Relaxed crystal structures

LuNi4Au (F-43m), relaxed in r2SCAN:
{"group": "F-43m", "cell": {"a": 6.855}, "sites": [["Lu", "4a", 0, 0, 0], ["Ni", "16e", 0.6243, 0.6243, 0.6243], ["Au", "4c", 0.25, 0.25, 0.25]]}

LuMgNi4 (F-43m), relaxed in PBEsol:
{"group": "F-43m", "cell": {"a": 6.845}, "sites": [["Lu", "4a", 0, 0, 0], ["Ni", "16e", 0.6242, 0.6242, 0.6242], ["Mg", "4c", 0.25, 0.25, 0.25]]}

LuNi4SnB (F-43m), relaxed in r2SCAN:
{"group": "F-43m", "cell": {"a": 7.382}, "sites": [["Lu", "4a", 0, 0, 0], ["Ni", "16e", 0.6122, 0.6122, 0.6122], ["Sn", "4c", 0.25, 0.25, 0.25], ["B", "4d", 0.75, 0.75, 0.75]]}

LuNi4BeSb (F-43m), relaxed in r2SCAN:
{"group": "F-43m", "cell": {"a": 7.523}, "sites": [["Lu", "4a", 0, 0, 0], ["Ni", "16e", 0.6081, 0.6081, 0.6081], ["Sb", "4c", 0.25, 0.25, 0.25], ["Be", "4d", 0.75, 0.75, 0.75]]}

LuNi4InSi (F-43m), relaxed in r2SCAN:
{"group": "F-43m", "cell": {"a": 7.831}, "sites": [["Lu", "4a", 0, 0, 0], ["Ni", "16e", 0.6023, 0.6023, 0.6023], ["In", "4c", 0.25, 0.25, 0.25], ["Si", "4d", 0.75, 0.75, 0.75]]}

LuZrNi4B (F-43m), relaxed in r2SCAN:
{"group": "F-43m", "cell": {"a": 7.389}, "sites": [["Lu", "4a", 0, 0, 0], ["Ni", "16e", 0.611, 0.611, 0.611], ["Zr", "4c", 0.25, 0.25, 0.25], ["B", "4d", 0.75, 0.75, 0.75]]}

LuNi4GeB (F-43m), relaxed in r2SCAN:
{"group": "F-43m", "cell": {"a": 7.327}, "sites": [["Lu", "4a", 0, 0, 0], ["Ni", "16e", 0.6115, 0.6115, 0.6115], ["Ge", "4c", 0.25, 0.25, 0.25], ["B", "4d", 0.75, 0.75, 0.75]]}

LuNi4PbB (F-43m), relaxed in r2SCAN:
{"group": "F-43m", "cell": {"a": 7.461}, "sites": [["Lu", "4a", 0, 0, 0], ["Ni", "16e", 0.6117, 0.6117, 0.6117], ["Pb", "4c", 0.25, 0.25, 0.25], ["B", "4d", 0.75, 0.75, 0.75]]}

LuNi2Al (F-43m), relaxed in r2SCAN:
{"group": "F-43m", "cell": {"a": 6.209}, "sites": [["Lu", "4a", 0, 0, 0], ["Ni", "4c", 0.25, 0.25, 0.25], ["Ni", "4b", 0.5, 0.5, 0.5], ["Al", "4d", 0.75, 0.75, 0.75]]}
